Relaxed surfaces of CeSF (P4/nmm)

Miller indices refer to the conventional cell with roughly a = 4.0 Å, c = 6.9 Å. A slab's termination, or an adsorbate's site, needn't be the most stable one. Unless it was free, the lattice is the bulk crystal's, which may come from another functional.

A (221) slab (16 Ce, 16 F and 16 S atoms, net moment 8 μB), relaxed in r2SCAN:
48
Lattice="5.6651 0 0 2.8326 14.2018 0 0 0 26.616" pbc="T T F"
F 7.089 13.586 8.034
S 2.697 8.926 8.138
Ce 5.592 8.26 8.398
S 5.465 11.032 8.691
Ce 2.607 11.738 8.921
F 6.897 6.328 9.196
F 4.328 6.367 9.203
Ce 3.048 0.798 9.557
S 5.835 1.578 9.62
S 2.926 3.603 10.028
Ce 5.69 4.42 10.242
F 4.234 13.115 10.512
F 7.085 13.084 10.644
Ce 2.787 7.459 10.774
S 5.615 8.43 11.115
S 2.748 10.387 11.431
Ce 5.568 11.277 11.622
F 1.407 5.698 11.902
F 4.272 5.707 11.919
Ce 0.094 0.226 12.23
S 2.909 0.994 12.404
S 5.707 3.077 12.841
Ce 2.868 3.854 12.933
F 4.239 12.541 13.28
F 7.091 12.516 13.336
Ce 5.629 7 13.683
S 2.791 7.777 13.775
S 5.589 9.86 14.212
Ce 2.739 10.628 14.386
F 4.226 5.147 14.697
F 1.426 5.156 14.714
Ce 5.763 13.779 14.994
S 5.749 0.468 15.185
S 2.883 2.424 15.501
Ce 5.71 3.396 15.842
F 4.245 11.973 15.972
F 7.096 11.942 16.104
Ce 2.807 6.435 16.374
S 5.572 7.251 16.588
S 2.662 9.277 16.996
Ce 5.449 10.057 17.059
F 1.6 4.526 17.42
F 4.17 4.487 17.413
Ce 3.058 13.319 17.695
S 5.866 14.024 17.925
Ce 2.906 2.594 18.218
S 5.801 1.928 18.478
F 4.241 11.47 18.582
